Relaxed point defects in Ga4Al5Sb9 (P3m1)

Each is one defect in a periodic cell, named by the atoms that it adds and removes. Nearby atoms may have rearranged, and its site needn't be the most stable one. Unless it was free, the lattice is the bulk crystal's, which may come from another functional.

One interstitial H atom (Al35Ga28HSb63, charge +1), loosely relaxed in r2SCAN+rVV10:
127
Lattice="-10.8455 3.757 0 -8.6764 -7.514 0 -2.1691 -3.757 31.8677" pbc="T T T"
Sb -9.011 -7.334 2.523
Sb -6.506 -3.784 2.632
Sb -15.14 -3.732 2.623
Sb -10.886 -3.704 2.638
Sb -8.696 -0.073 2.631
Sb -13.046 0.004 2.634
Sb -4.405 0.004 2.641
H -18.46 -4.321 3.217
Ga -13.005 -5.001 3.535
Ga -6.524 -1.285 3.543
Ga -8.718 -4.885 3.553
Ga -2.295 -1.276 3.564
Ga -15.196 -1.236 3.556
Ga -10.901 -1.209 3.562
Ga -8.317 2.293 3.695
Sb -13.021 -5.006 6.176
Sb -8.684 -5.014 6.182
Sb -10.844 -1.258 6.191
Sb -6.509 -1.26 6.181
Sb -15.176 -1.247 6.186
Sb -2.174 -1.242 6.192
Sb -17.344 -5.02 6.27
Ga -15.156 -6.269 7.092
Ga -10.858 -6.236 7.063
Ga -17.346 -2.465 7.058
Ga -13.015 -2.493 7.064
Ga -8.67 -2.493 7.066
Ga -4.34 -2.488 7.066
Ga -10.867 1.248 7.068
Sb -15.178 -6.258 9.721
Sb -10.857 -6.251 9.699
Sb -17.36 -2.499 9.694
Sb -13.017 -2.5 9.696
Sb -8.681 -2.498 9.7
Sb -4.339 -2.499 9.701
Sb -10.853 1.261 9.703
Ga -13.011 -7.498 10.585
Ga -8.686 -7.487 10.565
Ga -15.187 -3.729 10.571
Ga -10.849 -3.733 10.574
Ga -6.509 -3.735 10.565
Ga -13.02 0.018 10.573
Ga -8.681 0.02 10.571
Sb -13.013 -7.511 13.22
Sb -8.678 -7.508 13.205
Sb -15.189 -3.75 13.21
Sb -10.849 -3.753 13.212
Sb -6.511 -3.753 13.205
Sb -13.017 0.005 13.212
Sb -8.681 0.003 13.211
Al -10.844 -8.754 14.101
Al -17.357 -4.996 14.096
Al -13.02 -4.995 14.099
Al -8.679 -4.997 14.096
Al -15.188 -1.238 14.096
Al -10.849 -1.24 14.098
Al -6.511 -1.241 14.096
Sb -10.848 -8.766 16.762
Sb -17.357 -5.006 16.758
Sb -13.019 -5.006 16.76
Sb -8.679 -5.01 16.758
Sb -15.188 -1.251 16.758
Sb -10.846 -1.251 16.76
Sb -6.514 -1.252 16.758
Al -15.189 -6.252 17.649
Al -10.85 -6.252 17.65
Al -6.511 -6.252 17.653
Al -13.018 -2.493 17.65
Al -8.68 -2.498 17.654
Al -4.344 -2.496 17.651
Al -10.848 1.261 17.652
Sb -19.527 -6.265 20.313
Sb -15.186 -6.264 20.311
Sb -10.852 -6.265 20.312
Sb -6.511 -6.267 20.315
Sb -13.019 -2.507 20.311
Sb -8.678 -2.51 20.316
Sb -4.342 -2.51 20.312
Al -13.02 -7.511 21.199
Al -8.683 -7.509 21.2
Al -15.186 -3.752 21.2
Al -10.85 -3.752 21.199
Al -6.509 -3.754 21.203
Al -13.019 0.004 21.201
Al -8.68 0.005 21.196
Sb -17.36 -7.518 23.861
Sb -13.017 -7.52 23.865
Sb -8.681 -7.519 23.866
Sb -15.184 -3.763 23.865
Sb -10.848 -3.762 23.864
Sb -6.508 -3.763 23.868
Sb -13.019 -0.006 23.866
Al -17.355 -5.005 24.747
Al -6.515 -1.247 24.745
Al -10.85 -8.764 24.752
Al -13.016 -5.008 24.75
Al -8.68 -5.006 24.75
Al -4.341 -5.008 24.756
Al -10.851 -1.25 24.751
Sb -15.2 -8.77 27.414
Sb -10.855 -8.773 27.424
Sb -17.36 -5.015 27.418
Sb -13.021 -5.023 27.42
Sb -8.683 -5.015 27.42
Sb -4.345 -5.019 27.428
Sb -10.855 -1.263 27.423
Al -19.529 -6.262 28.299
Al -15.195 -6.259 28.306
Al -10.85 -6.26 28.308
Al -6.517 -6.261 28.305
Al -13.022 -2.511 28.306
Al -8.686 -2.505 28.305
Al -4.357 -2.499 28.293
Sb -13.053 -10.006 30.966
Sb -19.523 -6.252 30.972
Sb -15.202 -6.265 30.977
Sb -10.862 -6.265 30.98
Sb -6.521 -6.263 30.976
Sb -13.034 -2.527 30.98
Sb -8.688 -2.516 30.976
Ga -17.368 -7.516 31.841
Ga -10.853 -3.742 31.849
Ga -2.182 -3.745 31.754
Ga -13.033 -7.488 31.861
Ga -8.691 -7.492 31.857
Ga -6.525 -3.754 31.864
Ga -15.21 -3.749 31.858

One interstitial H atom (Al35Ga28HSb63, charge -1), loosely relaxed in r2SCAN+rVV10:
127
Lattice="-10.8455 3.757 0 -8.6764 -7.514 0 -2.1691 -3.757 31.8677" pbc="T T T"
Ga -10.833 -3.781 0.024
Ga -0.016 -0.011 0.005
Sb -8.69 -7.537 2.648
Sb -15.187 -3.769 2.633
Sb -6.494 -3.767 2.594
Sb -13.035 -0.003 2.586
Sb -8.678 -0.018 2.632
Sb -4.345 -0.033 2.6
Sb -10.84 -3.778 2.659
Ga -13.021 -5.026 3.485
Ga -8.656 -5.007 3.493
Ga -6.505 -1.259 3.496
Ga -2.185 -1.259 3.506
Ga -15.184 -1.243 3.495
Ga -10.866 -1.238 3.478
Ga -8.678 2.504 3.503
Sb -13.018 -5.02 6.138
Sb -8.669 -5.012 6.143
Sb -15.186 -1.255 6.145
Sb -10.855 -1.253 6.133
Sb -6.51 -1.26 6.146
Sb -17.354 -5.017 6.153
Sb -2.174 -1.259 6.153
Ga -10.846 -6.248 7.014
Ga -17.35 -2.496 7.023
Ga -13.017 -2.497 7.012
Ga -8.684 -2.489 7.014
Ga -4.342 -2.493 7.027
Ga -10.848 1.261 7.024
Ga -6.506 1.259 7.023
Sb -15.184 -6.261 9.669
Sb -10.85 -6.26 9.664
Sb -17.354 -2.504 9.669
Sb -13.016 -2.503 9.661
Sb -8.681 -2.503 9.663
Sb -4.342 -2.506 9.671
Sb -10.847 1.255 9.671
Ga -13.014 -7.5 10.543
Ga -8.681 -7.493 10.546
Ga -15.182 -3.74 10.542
Ga -10.847 -3.741 10.542
Ga -6.511 -3.74 10.543
Ga -13.016 0.017 10.545
Ga -8.677 0.015 10.545
Sb -13.012 -7.511 13.193
Sb -8.677 -7.508 13.197
Sb -15.182 -3.753 13.191
Sb -10.847 -3.754 13.192
Sb -6.512 -3.752 13.192
Sb -13.014 0.002 13.196
Sb -8.676 0.004 13.193
Al -10.845 -8.756 14.095
Al -17.351 -4.995 14.088
Al -13.015 -4.998 14.091
Al -8.679 -4.994 14.097
Al -15.187 -1.239 14.086
Al -10.844 -1.242 14.091
Al -6.508 -1.24 14.089
Sb -10.842 -8.766 16.761
Sb -17.35 -5.002 16.752
Sb -13.017 -5.007 16.755
Sb -8.676 -4.998 16.766
Sb -10.839 -1.251 16.755
Sb -15.186 -1.248 16.75
Sb -6.508 -1.25 16.753
Al -19.513 -6.253 17.658
Al -15.186 -6.253 17.663
Al -10.847 -6.249 17.66
Al -6.507 -6.248 17.666
Al -13.016 -2.491 17.651
Al -8.672 -2.484 17.684
Al -4.34 -2.493 17.663
Sb -19.497 -6.273 20.312
Sb -15.192 -6.272 20.32
Sb -10.846 -6.257 20.318
Sb -6.505 -6.261 20.325
Sb -13.02 -2.5 20.305
Sb -8.668 -2.483 20.347
Sb -4.344 -2.505 20.322
Al -13.014 -7.502 21.22
Al -8.678 -7.517 21.203
Al -15.181 -3.759 21.21
Al -6.51 -3.751 21.246
Al -10.847 -3.737 21.205
Al -13.004 0.021 21.198
Al -17.347 -7.494 21.319
Sb -12.978 0.032 23.847
Sb -13.029 -7.504 23.881
Sb -8.74 -7.466 23.852
Sb -15.13 -3.72 23.861
Sb -10.848 -3.677 23.855
Sb -6.508 -3.733 23.904
Sb -17.344 -7.245 23.968
Al -15.259 -8.7 24.736
Al -8.719 -4.963 24.744
Al -4.286 -4.966 24.745
Al -10.773 -1.156 24.737
Al -10.861 -8.749 24.76
Al -12.985 -4.984 24.756
Al -17.36 -4.481 25.059
H -6.523 -6.626 25.928
Sb -15.159 -8.848 27.412
Sb -10.843 -8.799 27.431
Sb -13.03 -5.066 27.425
Sb -8.75 -5.007 27.405
Sb -4.257 -5.032 27.402
Sb -10.858 -1.315 27.413
Sb -17.352 -5.251 27.588
Al -6.511 -6.376 27.719
Al -10.864 -6.293 28.333
Al -13 -2.566 28.331
Al -4.323 -2.551 28.331
Al -8.674 -2.515 28.332
Al -19.59 -6.36 28.375
Al -15.124 -6.38 28.375
Sb -6.509 -6.279 30.693
Sb -13.032 -10.05 30.997
Sb -19.543 -6.282 31.026
Sb -15.161 -6.291 31.027
Sb -10.84 -6.301 30.999
Sb -13.023 -2.533 30.996
Sb -8.673 -2.533 30.995
Ga -8.595 -7.472 31.798
Ga -6.516 -3.857 31.809
Ga -15.264 -3.721 31.79
Ga -17.355 -7.526 31.852
Ga -10.848 -3.77 31.852

One interstitial H atom (Al35Ga28HSb63, atomic moments summing to 0.5 μB), loosely relaxed in r2SCAN+rVV10:
127
Lattice="-10.8455 3.757 0 -8.6764 -7.514 0 -2.1691 -3.757 31.8677" pbc="T T T"
Ga -8.684 -7.505 -0.001
Ga -10.856 -3.746 -0.003
Ga -8.684 0.008 -0.002
Sb -8.696 -7.525 2.645
Sb -15.209 -3.77 2.638
Sb -10.856 -3.759 2.641
Sb -6.533 -3.756 2.64
Sb -12.992 0.015 2.583
Sb -8.69 -0.009 2.643
Sb -4.348 0.004 2.638
Ga -15.173 -1.226 3.394
Ga -13.03 -4.989 3.507
Ga -8.694 -5.007 3.519
Ga -10.858 -1.242 3.524
Ga -6.512 -1.233 3.509
Ga -2.19 -1.245 3.525
Ga -8.7 2.508 3.517
Sb -14.653 -0.928 5.944
Sb -17.4 -5.066 6.159
Sb -13.067 -5.006 6.153
Sb -8.709 -4.964 6.162
Sb -10.799 -1.285 6.174
Sb -6.484 -1.234 6.154
Sb -2.144 -1.18 6.173
H -16.248 -1.868 6.612
Ga -10.874 -6.182 7.024
Ga -8.623 -2.474 7.048
Ga -10.885 1.223 7.03
Ga -6.539 1.267 7.044
Ga -17.564 -2.617 7.123
Ga -12.932 -2.539 7.07
Ga -4.307 -2.367 7.077
Sb -15.202 -6.269 9.685
Sb -10.865 -6.251 9.676
Sb -17.404 -2.518 9.739
Sb -13.041 -2.513 9.699
Sb -8.692 -2.497 9.688
Sb -4.356 -2.508 9.705
Sb -10.866 1.254 9.677
Ga -13.023 -7.494 10.56
Ga -8.722 -7.508 10.592
Ga -15.216 -3.753 10.561
Ga -10.86 -3.74 10.565
Ga -6.535 -3.74 10.565
Ga -13.024 0.014 10.558
Ga -8.698 0.019 10.561
Sb -13.024 -7.504 13.207
Sb -8.703 -7.518 13.231
Sb -15.196 -3.755 13.208
Sb -10.85 -3.753 13.212
Sb -6.517 -3.752 13.21
Sb -13.026 0.002 13.206
Sb -8.689 0.003 13.207
Al -17.366 -4.999 14.096
Al -13.023 -4.993 14.1
Al -8.685 -5 14.101
Al -15.194 -1.242 14.095
Al -10.857 -1.24 14.098
Al -6.517 -1.237 14.095
Al -2.192 -1.247 14.111
Sb -10.861 -8.767 16.773
Sb -17.362 -5.006 16.76
Sb -13.025 -5.006 16.765
Sb -8.685 -5.009 16.765
Sb -15.193 -1.25 16.761
Sb -10.855 -1.248 16.763
Sb -6.519 -1.249 16.76
Al -15.195 -6.251 17.657
Al -10.857 -6.251 17.659
Al -6.516 -6.252 17.659
Al -19.531 -6.25 17.659
Al -13.025 -2.492 17.658
Al -8.687 -2.495 17.657
Al -4.355 -2.496 17.663
Sb -19.534 -6.266 20.321
Sb -15.194 -6.262 20.319
Sb -10.858 -6.264 20.321
Sb -6.521 -6.265 20.32
Sb -13.028 -2.504 20.32
Sb -8.688 -2.507 20.319
Sb -4.354 -2.507 20.323
Al -13.028 -7.508 21.213
Al -8.69 -7.51 21.212
Al -10.859 -3.75 21.209
Al -6.522 -3.753 21.215
Al -15.196 -3.75 21.211
Al -13.029 0.007 21.213
Al -8.687 0.007 21.21
Sb -17.365 -7.521 23.871
Sb -13.027 -7.521 23.875
Sb -8.688 -7.522 23.874
Sb -15.199 -3.765 23.872
Sb -10.86 -3.762 23.871
Sb -6.522 -3.766 23.876
Sb -13.029 -0.009 23.874
Al -10.859 -8.767 24.765
Al -17.366 -5.01 24.769
Al -13.029 -5.008 24.764
Al -8.693 -5.008 24.763
Al -4.353 -5.01 24.767
Al -6.521 -1.252 24.766
Al -10.857 -1.249 24.76
Sb -15.197 -8.78 27.429
Sb -10.861 -8.776 27.428
Sb -17.367 -5.021 27.433
Sb -13.03 -5.022 27.426
Sb -8.69 -5.018 27.425
Sb -4.351 -5.021 27.43
Sb -10.851 -1.26 27.421
Al -19.538 -6.264 28.322
Al -15.199 -6.268 28.324
Al -10.86 -6.263 28.318
Al -6.524 -6.263 28.32
Al -13.018 -2.504 28.304
Al -8.69 -2.509 28.323
Al -4.352 -2.509 28.323
Sb -13.022 -10.023 30.988
Sb -19.533 -6.264 30.987
Sb -15.196 -6.268 30.985
Sb -10.857 -6.267 30.981
Sb -6.514 -6.266 30.982
Sb -13.002 -2.499 30.961
Sb -8.683 -2.516 30.987
Ga -15.165 -3.733 31.821
Ga -17.368 -7.508 31.861
Ga -8.686 -7.5 31.862
Ga -6.511 -3.75 31.862
